Relaxed structures from a DFT study of Ru(EtCp)(dmpd) adsorbed on Ru(10-11)

They can include metastable forms and reference structures, such as a clean host or a free molecule. Learned potentials proposed many of the starting structures, and made any amorphous part.

A slab (C14H20Ru97), relaxed in rev-vdW-DF2 with the first 48 atoms held:
131
Lattice="12.7002 0 0 -2.2867 12.4927 0 0 0 25" pbc="T T F"
Ru -0.196 1.928 6
Ru 6.154 1.928 6
Ru 1.54 4.01 6
Ru 7.89 4.01 6
Ru 3.275 6.092 6
Ru 9.625 6.092 6
Ru -1.339 8.174 6
Ru 5.011 8.174 6
Ru 0.396 10.256 6
Ru 6.746 10.256 6
Ru 2.132 12.338 6
Ru 8.482 12.338 6
Ru 2.401 1.528 6.343
Ru 8.751 1.528 6.343
Ru 4.136 3.61 6.343
Ru 10.486 3.61 6.343
Ru -0.478 5.692 6.343
Ru 5.872 5.692 6.343
Ru 1.257 7.774 6.343
Ru 7.607 7.774 6.343
Ru 2.993 9.856 6.343
Ru 9.343 9.856 6.343
Ru -1.622 11.938 6.343
Ru 4.728 11.938 6.343
Ru 4.419 1.61 8.058
Ru 10.769 1.61 8.058
Ru -0.196 3.692 8.058
Ru 6.154 3.692 8.058
Ru 1.54 5.774 8.058
Ru 7.89 5.774 8.058
Ru 3.275 7.856 8.058
Ru 9.625 7.856 8.058
Ru -1.339 9.939 8.058
Ru 5.011 9.939 8.058
Ru 0.396 12.021 8.058
Ru 6.746 12.021 8.058
Ru 0.665 1.21 8.401
Ru 7.015 1.21 8.401
Ru 2.401 3.292 8.401
Ru 8.751 3.292 8.401
Ru 4.136 5.374 8.401
Ru 10.486 5.374 8.401
Ru -0.478 7.456 8.401
Ru 5.872 7.456 8.401
Ru 1.257 9.539 8.401
Ru 7.607 9.539 8.401
Ru 2.993 11.621 8.401
Ru 9.343 11.621 8.401
Ru 7.883 7.549 10.146
Ru 9.615 9.628 10.14
Ru -1.348 11.702 10.147
Ru 5.004 11.707 10.149
Ru 2.68 1.298 10.152
Ru 9.021 1.29 10.152
Ru 4.413 3.378 10.152
Ru 10.765 3.382 10.153
Ru -0.208 5.468 10.164
Ru 6.151 5.464 10.152
Ru 1.527 7.544 10.156
Ru 3.27 9.627 10.154
Ru 5.278 0.898 10.482
Ru 11.624 0.906 10.479
Ru 0.654 2.987 10.476
Ru 7.004 2.98 10.482
Ru 2.384 5.059 10.482
Ru 8.757 5.062 10.488
Ru 4.122 7.141 10.475
Ru 10.465 7.148 10.508
Ru -0.485 9.231 10.475
Ru 5.865 9.219 10.472
Ru 1.252 11.314 10.478
Ru 7.61 11.304 10.475
Ru 0.971 0.958 12.141
Ru 7.32 0.951 12.148
Ru 2.711 3.033 12.143
Ru 9.053 3.007 12.125
Ru 4.43 5.123 12.141
Ru 6.164 7.21 12.134
Ru 1.574 9.292 12.132
Ru 7.885 9.309 12.127
Ru 3.299 11.365 12.147
Ru 9.652 11.364 12.14
Ru 10.75 5.116 12.191
Ru -0.161 7.212 12.156
Ru 3.538 0.577 12.426
Ru 9.894 0.564 12.425
Ru 11.643 2.621 12.427
Ru 5.269 2.658 12.428
Ru 0.692 4.718 12.431
Ru 6.991 4.728 12.427
Ru 2.416 6.823 12.427
Ru 4.137 8.902 12.43
Ru -0.471 11.018 12.418
Ru 5.867 10.988 12.428
Ru 8.726 6.825 12.539
Ru 10.504 8.906 12.532
H -0.639 7.21 14.197
C 10.376 5.157 14.327
C -1.132 8.208 14.35
H 7.722 4.298 14.457
H 11.401 5.601 14.534
C 9.153 5.942 14.594
H 10.327 4.144 14.75
C 9.081 7.417 14.685
C 10.147 8.441 14.688
H -0.428 8.929 14.768
H 8.889 10.183 14.966
C 7.967 5.166 15.129
H 8.146 7.78 15.122
H 0.8 4.879 15.2
H 7.075 5.795 15.242
C 9.779 9.723 15.427
H 10.592 10.46 15.37
H 1.642 3.507 15.941
H 8.199 4.695 16.101
Ru 10.768 6.686 16.067
C 1.141 4.459 16.164
H 9.549 9.518 16.486
H 1.894 5.149 16.573
H 11.979 3.493 16.711
C -0.027 4.244 17.126
H 0.683 7.155 17.239
C -0.805 5.48 17.472
C -0.323 6.833 17.5
C 10.503 5.517 17.848
H 9.852 4.648 17.928
C -1.405 7.697 17.895
H -1.347 8.778 18
H 0.353 3.811 18.07
C 10.136 6.884 18.114
H 9.155 7.236 18.426

A slab (C14H20Ru97), relaxed in rev-vdW-DF2 with the first 48 atoms held:
131
Lattice="12.7002 0 0 -2.2867 12.4927 0 0 0 25" pbc="T T F"
Ru -0.196 1.928 6
Ru 6.154 1.928 6
Ru 1.54 4.01 6
Ru 7.89 4.01 6
Ru 3.275 6.092 6
Ru 9.625 6.092 6
Ru -1.339 8.174 6
Ru 5.011 8.174 6
Ru 0.396 10.256 6
Ru 6.746 10.256 6
Ru 2.132 12.338 6
Ru 8.482 12.338 6
Ru 2.401 1.528 6.343
Ru 8.751 1.528 6.343
Ru 4.136 3.61 6.343
Ru 10.486 3.61 6.343
Ru -0.478 5.692 6.343
Ru 5.872 5.692 6.343
Ru 1.257 7.774 6.343
Ru 7.607 7.774 6.343
Ru 2.993 9.856 6.343
Ru 9.343 9.856 6.343
Ru -1.622 11.938 6.343
Ru 4.728 11.938 6.343
Ru 4.419 1.61 8.058
Ru 10.769 1.61 8.058
Ru -0.196 3.692 8.058
Ru 6.154 3.692 8.058
Ru 1.54 5.774 8.058
Ru 7.89 5.774 8.058
Ru 3.275 7.856 8.058
Ru 9.625 7.856 8.058
Ru -1.339 9.939 8.058
Ru 5.011 9.939 8.058
Ru 0.396 12.021 8.058
Ru 6.746 12.021 8.058
Ru 0.665 1.21 8.401
Ru 7.015 1.21 8.401
Ru 2.401 3.292 8.401
Ru 8.751 3.292 8.401
Ru 4.136 5.374 8.401
Ru 10.486 5.374 8.401
Ru -0.478 7.456 8.401
Ru 5.872 7.456 8.401
Ru 1.257 9.539 8.401
Ru 7.607 9.539 8.401
Ru 2.993 11.621 8.401
Ru 9.343 11.621 8.401
Ru 7.883 7.549 10.146
Ru 9.615 9.628 10.14
Ru -1.349 11.702 10.147
Ru 5.004 11.707 10.149
Ru 2.68 1.298 10.152
Ru 9.021 1.29 10.152
Ru 4.413 3.378 10.152
Ru 10.765 3.382 10.153
Ru -0.208 5.468 10.164
Ru 6.151 5.464 10.152
Ru 1.527 7.543 10.156
Ru 3.27 9.627 10.154
Ru 5.278 0.897 10.482
Ru 11.624 0.906 10.479
Ru 0.654 2.987 10.476
Ru 7.004 2.98 10.482
Ru 2.383 5.059 10.482
Ru 8.757 5.062 10.487
Ru 4.122 7.141 10.475
Ru 10.465 7.148 10.508
Ru -0.485 9.231 10.475
Ru 5.865 9.219 10.472
Ru 1.252 11.314 10.478
Ru 7.61 11.304 10.475
Ru 0.97 0.958 12.141
Ru 7.319 0.951 12.148
Ru 2.711 3.033 12.143
Ru 9.053 3.007 12.125
Ru 4.43 5.123 12.141
Ru 6.164 7.21 12.134
Ru 1.574 9.292 12.132
Ru 7.885 9.309 12.127
Ru 3.299 11.365 12.147
Ru 9.651 11.364 12.141
Ru 10.75 5.115 12.191
Ru -0.161 7.212 12.156
Ru 3.538 0.577 12.426
Ru 9.894 0.563 12.425
Ru 11.642 2.62 12.427
Ru 5.268 2.657 12.428
Ru 0.691 4.718 12.431
Ru 6.991 4.727 12.426
Ru 2.416 6.823 12.427
Ru 4.137 8.902 12.43
Ru -0.472 11.018 12.418
Ru 5.867 10.988 12.428
Ru 8.725 6.825 12.539
Ru 10.504 8.906 12.533
H -0.642 7.205 14.198
C 10.372 5.154 14.326
C -1.134 8.204 14.351
H 7.716 4.298 14.454
H 11.397 5.598 14.536
C 9.149 5.94 14.592
H 10.322 4.141 14.748
C 9.079 7.415 14.685
C 10.145 8.439 14.689
H -0.429 8.925 14.771
H 8.888 10.18 14.97
C 7.962 5.165 15.127
H 8.143 7.779 15.121
H 0.764 4.827 15.202
H 7.071 5.795 15.24
C 9.779 9.72 15.428
H 10.591 10.457 15.37
H 1.585 3.445 15.948
H 8.194 4.692 16.097
Ru 10.762 6.681 16.068
C 1.101 4.406 16.168
H 9.551 9.515 16.488
H 1.866 5.086 16.57
H 11.927 3.472 16.726
C -0.067 4.215 17.134
H 0.682 7.119 17.241
C -0.828 5.463 17.476
C -0.328 6.81 17.503
H 9.82 4.658 17.932
C 10.481 5.519 17.85
C -1.4 7.688 17.894
H -1.329 8.769 17.997
H 0.31 3.782 18.08
C 10.131 6.89 18.114
H 9.154 7.255 18.425

A slab (C14H20Ru97), relaxed in rev-vdW-DF2 with the first 48 atoms held:
131
Lattice="12.7002 0 0 -2.2867 12.4927 0 0 0 25" pbc="T T F"
Ru -0.196 1.928 6
Ru 6.154 1.928 6
Ru 1.54 4.01 6
Ru 7.89 4.01 6
Ru 3.275 6.092 6
Ru 9.625 6.092 6
Ru -1.339 8.174 6
Ru 5.011 8.174 6
Ru 0.396 10.256 6
Ru 6.746 10.256 6
Ru 2.132 12.338 6
Ru 8.482 12.338 6
Ru 2.401 1.528 6.343
Ru 8.751 1.528 6.343
Ru 4.136 3.61 6.343
Ru 10.486 3.61 6.343
Ru -0.478 5.692 6.343
Ru 5.872 5.692 6.343
Ru 1.257 7.774 6.343
Ru 7.607 7.774 6.343
Ru 2.993 9.856 6.343
Ru 9.343 9.856 6.343
Ru -1.622 11.938 6.343
Ru 4.728 11.938 6.343
Ru 4.419 1.61 8.058
Ru 10.769 1.61 8.058
Ru -0.196 3.692 8.058
Ru 6.154 3.692 8.058
Ru 1.54 5.774 8.058
Ru 7.89 5.774 8.058
Ru 3.275 7.856 8.058
Ru 9.625 7.856 8.058
Ru -1.339 9.939 8.058
Ru 5.011 9.939 8.058
Ru 0.396 12.021 8.058
Ru 6.746 12.021 8.058
Ru 0.665 1.21 8.401
Ru 7.015 1.21 8.401
Ru 2.401 3.292 8.401
Ru 8.751 3.292 8.401
Ru 4.136 5.374 8.401
Ru 10.486 5.374 8.401
Ru -0.478 7.456 8.401
Ru 5.872 7.456 8.401
Ru 1.257 9.539 8.401
Ru 7.607 9.539 8.401
Ru 2.993 11.621 8.401
Ru 9.343 11.621 8.401
Ru 6.147 5.467 10.143
Ru 7.891 7.549 10.144
Ru 9.616 9.617 10.145
Ru -1.351 11.708 10.144
Ru 2.679 1.299 10.152
Ru 9.021 1.296 10.156
Ru 4.411 3.377 10.152
Ru 10.758 3.388 10.156
Ru -0.208 5.467 10.17
Ru 1.524 7.548 10.155
Ru 3.27 9.632 10.155
Ru 5.007 11.706 10.151
Ru 5.277 0.895 10.482
Ru 11.621 0.906 10.476
Ru 0.653 2.989 10.477
Ru 7.004 2.98 10.479
Ru 2.385 5.066 10.477
Ru 8.741 5.077 10.495
Ru 4.121 7.145 10.475
Ru 10.475 7.149 10.499
Ru -0.498 9.229 10.493
Ru 5.873 9.218 10.481
Ru 1.25 11.313 10.479
Ru 7.611 11.302 10.482
Ru 0.963 0.971 12.139
Ru 7.319 0.952 12.147
Ru 2.709 3.035 12.139
Ru 9.047 3.019 12.133
Ru 4.425 5.123 12.139
Ru 6.165 7.199 12.136
Ru 1.579 9.297 12.133
Ru 7.903 9.291 12.141
Ru 3.301 11.368 12.147
Ru 9.649 11.377 12.137
Ru 10.791 5.106 12.176
Ru -0.16 7.208 12.172
Ru 3.538 0.583 12.428
Ru 9.896 0.569 12.429
Ru 11.627 2.639 12.424
Ru 5.27 2.66 12.428
Ru 0.686 4.725 12.435
Ru 6.96 4.718 12.412
Ru 2.418 6.829 12.423
Ru 4.142 8.903 12.429
Ru -0.469 11.041 12.413
Ru 5.875 10.983 12.427
Ru 8.731 6.776 12.536
Ru 10.526 8.928 12.539
C 9.724 5.674 14.25
H 10.856 5.713 14.287
H -0.756 7.061 14.278
C -0.953 8.174 14.284
H 9.37 4.688 14.563
H -0.06 8.719 14.602
C 8.841 6.753 14.761
C 10.497 8.813 14.763
C 9.226 8.139 14.927
H 0.838 5.153 14.995
H 7.212 5.351 15.074
H -1.16 10.682 15.137
H 9.773 10.822 15.126
H 6.741 7.055 15.2
H 8.431 8.776 15.332
C 7.543 6.338 15.435
C 10.609 10.174 15.434
H 1.509 3.577 15.474
C 1.072 4.506 15.865
H 11.802 3.635 16.078
Ru 10.725 6.912 16.067
H 1.847 5.021 16.452
H 7.66 6.285 16.531
H 10.596 10.081 16.532
C -0.181 4.215 16.686
C -0.872 5.433 17.228
H 0.705 7.04 17.183
C -0.309 6.739 17.439
H 0.083 3.564 17.54
H 9.745 4.673 17.617
C 10.454 5.499 17.662
C -1.317 7.597 17.999
C 10.181 6.822 18.146
H -1.183 8.639 18.281
H 9.236 7.175 18.552

A slab (C14H20Ru97), relaxed in rev-vdW-DF2 with the first 48 atoms held:
131
Lattice="12.7002 0 0 -2.2867 12.4927 0 0 0 25" pbc="T T F"
Ru -0.196 1.928 6
Ru 6.154 1.928 6
Ru 1.54 4.01 6
Ru 7.89 4.01 6
Ru 3.275 6.092 6
Ru 9.625 6.092 6
Ru -1.339 8.174 6
Ru 5.011 8.174 6
Ru 0.396 10.256 6
Ru 6.746 10.256 6
Ru 2.132 12.338 6
Ru 8.482 12.338 6
Ru 2.401 1.528 6.343
Ru 8.751 1.528 6.343
Ru 4.136 3.61 6.343
Ru 10.486 3.61 6.343
Ru -0.478 5.692 6.343
Ru 5.872 5.692 6.343
Ru 1.257 7.774 6.343
Ru 7.607 7.774 6.343
Ru 2.993 9.856 6.343
Ru 9.343 9.856 6.343
Ru -1.622 11.938 6.343
Ru 4.728 11.938 6.343
Ru 4.419 1.61 8.058
Ru 10.769 1.61 8.058
Ru -0.196 3.692 8.058
Ru 6.154 3.692 8.058
Ru 1.54 5.774 8.058
Ru 7.89 5.774 8.058
Ru 3.275 7.856 8.058
Ru 9.625 7.856 8.058
Ru -1.339 9.939 8.058
Ru 5.011 9.939 8.058
Ru 0.396 12.021 8.058
Ru 6.746 12.021 8.058
Ru 0.665 1.21 8.401
Ru 7.015 1.21 8.401
Ru 2.401 3.292 8.401
Ru 8.751 3.292 8.401
Ru 4.136 5.374 8.401
Ru 10.486 5.374 8.401
Ru -0.478 7.456 8.401
Ru 5.872 7.456 8.401
Ru 1.257 9.539 8.401
Ru 7.607 9.539 8.401
Ru 2.993 11.621 8.401
Ru 9.343 11.621 8.401
Ru 9.023 1.301 10.138
Ru 10.758 3.38 10.146
Ru 6.149 5.462 10.149
Ru 5.01 11.712 10.146
Ru 2.675 1.295 10.153
Ru 4.419 3.386 10.152
Ru -0.204 5.458 10.152
Ru 1.535 7.543 10.152
Ru 7.882 7.543 10.155
Ru 3.269 9.623 10.151
Ru 9.619 9.631 10.156
Ru -1.354 11.714 10.162
Ru 5.265 0.896 10.479
Ru 11.617 0.913 10.508
Ru 0.661 2.966 10.489
Ru 7.014 2.972 10.475
Ru 2.393 5.066 10.482
Ru 8.751 5.064 10.472
Ru 4.131 7.14 10.482
Ru 10.481 7.152 10.476
Ru -0.483 9.238 10.481
Ru 5.86 9.224 10.478
Ru 1.242 11.311 10.476
Ru 7.597 11.307 10.475
Ru 7.323 0.953 12.14
Ru 2.736 3.046 12.126
Ru 9.027 3.061 12.126
Ru 4.445 5.122 12.148
Ru 10.782 5.131 12.135
Ru -0.177 7.212 12.141
Ru 6.179 7.202 12.147
Ru 1.566 9.28 12.145
Ru 7.907 9.271 12.132
Ru 3.296 11.365 12.141
Ru 0.968 0.995 12.197
Ru 9.641 11.353 12.155
Ru 3.581 0.567 12.427
Ru 5.291 2.659 12.425
Ru 7.012 4.743 12.428
Ru 0.672 4.764 12.427
Ru 2.398 6.832 12.428
Ru 8.752 6.82 12.43
Ru 4.132 8.908 12.426
Ru 10.489 8.888 12.429
Ru -0.453 10.965 12.427
Ru 5.841 10.972 12.418
Ru 9.894 0.557 12.528
Ru 11.622 2.68 12.54
H 9.557 11.817 14.19
C 0.86 1.341 14.341
C 8.483 12.12 14.334
H 0.613 0.25 14.546
H 1.229 4.107 14.463
C -0.131 2.405 14.597
C 10.288 0.982 14.686
C 11.106 2.214 14.687
H 1.848 1.57 14.764
H 7.899 11.296 14.75
H 8.343 1.899 14.951
H 10.58 3.069 15.123
C 0.42 3.71 15.134
H -0.358 4.475 15.247
H -1.733 10.029 15.29
H 8.385 0.178 15.369
C 8.959 1.114 15.42
H 10.76 8.439 16.045
Ru 12.108 0.675 16.07
H 0.924 3.563 16.106
C 10.933 9.503 16.26
H 9.113 1.386 16.478
H -0.773 9.59 16.724
H 8.844 9.883 16.697
C 9.83 10.061 17.159
H -0.544 11.95 17.265
C 9.957 11.521 17.478
C -1.539 12.305 17.526
C 8.874 12.405 17.843
C 0.417 1.157 17.907
H 7.825 12.119 17.89
H 1.122 1.975 18.038
C 11.693 1.215 18.111
H 9.817 9.504 18.115
H 11.124 2.092 18.413
